Relaxed point defects in ZnSnP2 (I-42d)

Each is one defect in a periodic cell, named by the atoms that it adds and removes. Nearby atoms may have rearranged, and its site needn't be the most stable one. Unless it was free, the lattice is the bulk crystal's, which may come from another functional.

Co in place of one Sn atom (CoP24Sn11Zn12, charge -1, atomic moments summing to 1.8 μB), loosely relaxed in r2SCAN:
48
Lattice="2.8252 -8.4755 -5.6625 2.8252 8.4755 -5.6625 8.4755 -2.8252 5.6625" pbc="T T T"
Zn 5.677 -2.779 -8.458
Zn 5.632 2.795 -8.459
Sn 8.413 -0.025 -8.442
P 4.245 -4.109 -7.079
P 6.879 -1.372 -6.957
P 4.432 1.377 -6.964
Sn 5.66 -5.651 -5.673
Zn 8.395 -2.772 -5.657
Sn 11.296 0.006 -5.658
Zn 2.903 2.764 -5.665
Sn 5.647 5.639 -5.658
Zn 2.864 -2.781 -5.622
Co 5.653 0 -5.64
Zn 8.432 2.765 -5.631
P 4.259 -1.314 -4.387
P 7.057 1.298 -4.372
P 4.125 -7.059 -4.246
P 7.166 -4.227 -4.232
P 12.825 -4.234 -4.241
P 9.779 -1.419 -4.238
P 4.126 4.226 -4.221
Sn 5.591 -2.781 -2.865
Zn 2.878 -0.051 -2.891
Zn 8.433 0.027 -2.885
Sn 5.697 2.767 -2.874
Zn 8.483 -5.65 -2.836
Sn 11.357 -2.777 -2.78
Sn 11.296 2.816 -2.825
Zn 8.456 5.647 -2.839
P 9.881 -10.01 -1.417
P 7.055 -6.944 -1.42
P 4.239 -4.36 -1.408
P 9.904 -4.36 -1.428
P 1.43 -1.295 -1.428
P 7.059 -1.298 -1.432
P 4.232 1.285 -1.436
P 9.892 1.255 -1.418
P 7.019 4.375 -1.417
Sn 8.464 -2.84 -0.022
Zn 0.009 0.001 -0.003
Zn 5.645 -0.005 -0.015
Sn 8.477 2.835 -0.015
P 10.021 -7.063 1.428
P 6.929 -4.255 1.415
P 4.329 -1.397 1.431
P 10.013 -1.434 1.403
P 6.953 1.405 1.407
Sn 8.495 -0.008 2.832

Co in place of one Sn atom (CoP24Sn11Zn12, charge +1), loosely relaxed in r2SCAN:
48
Lattice="2.8252 -8.4755 -5.6625 2.8252 8.4755 -5.6625 8.4755 -2.8252 5.6625" pbc="T T T"
Zn 5.649 -2.777 -8.424
Sn 8.436 0.004 -8.433
Zn 5.679 2.783 -8.429
P 4.249 -4.127 -7.058
P 6.885 -1.336 -6.858
P 4.415 1.36 -6.843
Sn 5.66 -5.666 -5.656
Zn 2.848 -2.806 -5.661
Co 5.655 0.004 -5.663
Zn 8.444 2.77 -5.69
Zn 8.451 -2.808 -5.641
Zn 2.84 2.807 -5.641
P 4.313 -1.211 -4.471
P 6.985 1.235 -4.453
P 4.12 -7.07 -4.23
P 7.184 -4.241 -4.249
P 12.856 -4.236 -4.249
P 9.818 -1.421 -4.243
P 4.097 4.268 -4.227
Sn 5.645 -2.779 -2.897
Zn 2.848 0.023 -2.898
Zn 8.441 -0.026 -2.882
Sn 5.633 2.779 -2.885
Zn 8.487 -5.663 -2.847
Sn 11.361 -2.828 -2.769
Sn 11.299 2.816 -2.834
Zn 8.462 5.656 -2.835
P 1.449 -1.29 -1.462
P 7.027 4.352 -1.453
P 9.898 -10.012 -1.424
P 7.087 -6.947 -1.398
P 9.887 -4.369 -1.405
P 4.246 -4.324 -1.417
P 7.05 -1.299 -1.431
P 4.225 1.277 -1.436
P 9.871 1.261 -1.448
Sn 8.518 -8.469 0.005
Sn 8.427 -2.861 -0.013
Sn 2.821 -2.814 0.003
Zn 0.027 0.008 -0.019
Zn 5.63 -0.014 -0.005
Sn 8.471 2.832 0.005
P 6.888 -4.283 1.426
P 9.974 -1.43 1.384
P 6.938 1.403 1.398
P 10.057 -7.076 1.47
P 4.322 -1.401 1.451
Sn 8.474 0.006 2.824

Co in place of one Sn atom (CoP24Sn11Zn12, charge -3, atomic moments summing to 1.8 μB), relaxed in r2SCAN:
48
Lattice="2.8252 -8.4755 -5.6625 2.8252 8.4755 -5.6625 8.4755 -2.8252 5.6625" pbc="T T T"
Zn 5.654 -0.003 -11.306
Zn 5.743 -2.756 -8.422
Sn 8.409 -0.085 -8.428
Zn 5.589 2.764 -8.425
P 4.253 -4.103 -7.069
P 6.91 -1.368 -6.913
P 4.429 1.395 -6.907
Sn 5.659 -5.663 -5.663
Zn 8.392 -2.77 -5.735
Sn 11.265 0.001 -5.654
Zn 2.919 2.778 -5.733
Sn 5.657 5.62 -5.661
Zn 2.848 -2.784 -5.615
Co 5.593 -0.074 -5.598
Zn 8.414 2.743 -5.617
P 7.034 1.263 -4.431
P 9.758 -1.443 -4.251
P 4.18 -1.335 -4.331
P 4.129 -7.071 -4.226
P 7.164 -4.213 -4.243
P 12.83 -4.218 -4.196
P 4.126 4.229 -4.221
Sn 5.571 -2.775 -2.875
Zn 2.865 -0.055 -2.872
Zn 8.42 0.072 -2.942
Sn 5.738 2.756 -2.919
Zn 8.471 -5.631 -2.838
Sn 11.302 2.814 -2.83
Sn 11.374 -2.71 -2.743
P 7.077 -1.29 -1.458
P 9.884 -10.001 -1.414
P 7.051 -6.947 -1.44
P 4.248 -4.378 -1.412
P 9.905 -4.343 -1.43
P 1.416 -1.299 -1.406
P 4.246 1.297 -1.442
P 9.876 1.281 -1.421
P 7.044 4.363 -1.422
Sn 8.475 -2.82 -0.02
Zn 5.657 -0.007 -0.034
Sn 8.498 2.864 -0.008
P 10.01 -7.076 1.417
P 6.943 -4.258 1.395
P 4.363 -1.407 1.4
P 10.024 -1.405 1.406
P 6.959 1.418 1.403
Zn 5.649 -2.838 2.812
Sn 8.5 0.004 2.833

Co in place of one Sn atom (CoP24Sn11Zn12, charge -2, atomic moments summing to 2.5 μB), loosely relaxed in r2SCAN:
48
Lattice="2.8252 -8.4755 -5.6625 2.8252 8.4755 -5.6625 8.4755 -2.8252 5.6625" pbc="T T T"
Zn 5.717 -2.787 -8.445
Sn 8.421 -0.062 -8.431
Zn 5.596 2.775 -8.434
P 4.245 -4.109 -7.071
P 6.947 -1.422 -6.95
P 4.355 1.421 -6.943
Zn 2.832 -8.472 -5.651
Sn 5.657 -5.658 -5.66
Zn 8.417 -2.791 -5.705
Co 5.652 -0.006 -5.668
Zn 2.88 2.786 -5.705
Sn 5.649 5.629 -5.662
Zn 2.866 -2.77 -5.618
Sn 11.285 0.003 -5.642
Zn 8.426 2.757 -5.628
P 4.235 -1.299 -4.37
P 7.06 1.296 -4.369
P 4.127 -7.067 -4.223
P 7.169 -4.223 -4.234
P 12.83 -4.231 -4.217
P 9.764 -1.435 -4.242
P 4.121 4.222 -4.229
Sn 5.581 -2.776 -2.881
Zn 2.873 -0.051 -2.891
Zn 8.425 0.04 -2.901
Sn 5.705 2.768 -2.891
Zn 8.476 -5.64 -2.834
Sn 11.358 -2.751 -2.771
Sn 11.297 2.812 -2.821
Zn 8.465 5.639 -2.845
P 9.875 -10.005 -1.411
P 7.059 -6.951 -1.424
P 4.241 -4.366 -1.42
P 9.903 -4.351 -1.428
P 1.425 -1.292 -1.42
P 7.064 -1.303 -1.44
P 4.235 1.293 -1.435
P 9.874 1.272 -1.417
P 7.04 4.357 -1.421
Sn 8.469 -2.831 -0.017
Zn 5.654 -0.003 -0.023
Sn 8.488 2.846 -0.012
P 10.021 -7.059 1.423
P 6.939 -4.259 1.406
P 4.345 -1.401 1.416
P 10.01 -1.417 1.407
P 6.957 1.413 1.411
Sn 8.491 -0.006 2.836

Co in place of one Sn atom (CoP24Sn11Zn12, atomic moments summing to 1 μB), relaxed in r2SCAN:
48
Lattice="2.8252 -8.4755 -5.6625 2.8252 8.4755 -5.6625 8.4755 -2.8252 5.6625" pbc="T T T"
Zn 5.668 -2.778 -8.462
Sn 8.429 -0.012 -8.465
Zn 5.635 2.796 -8.468
P 4.259 -4.098 -7.069
P 6.896 -1.336 -6.941
P 4.434 1.375 -6.947
Sn 5.66 -5.638 -5.652
Zn 8.41 -2.772 -5.657
Zn 2.884 -2.746 -5.652
Co 5.639 -0.012 -5.666
Zn 8.401 2.732 -5.669
Zn 2.881 2.773 -5.663
Sn 5.645 5.646 -5.663
P 4.319 -1.237 -4.352
P 6.996 1.222 -4.387
P 12.838 -4.233 -4.256
P 9.803 -1.41 -4.254
P 4.12 -7.057 -4.247
P 7.182 -4.216 -4.227
P 4.121 4.233 -4.228
Zn 2.852 -0.024 -2.863
Zn 8.436 -0.016 -2.882
Sn 5.649 2.751 -2.864
Zn 8.495 -5.646 -2.835
Sn 5.624 -2.785 -2.84
Sn 11.363 -2.79 -2.795
Sn 11.294 2.804 -2.835
Zn 8.448 5.637 -2.835
P 9.884 -10.011 -1.426
P 7.063 -6.94 -1.422
P 4.228 -4.358 -1.416
P 9.91 -4.342 -1.414
P 1.42 -1.302 -1.44
P 7.069 -1.302 -1.41
P 9.878 1.248 -1.439
P 4.216 1.28 -1.408
P 7.012 4.35 -1.436
Sn 8.497 -8.454 -0.007
Sn 8.446 -2.857 0.004
Zn 0.015 0.007 -0.014
Zn 5.648 -0.007 -0.001
Sn 8.475 2.827 -0.009
P 10.054 -7.04 1.423
P 6.889 -4.291 1.421
P 4.332 -1.406 1.432
P 10.004 -1.436 1.406
P 6.954 1.406 1.414
Sn 8.495 0.002 2.837
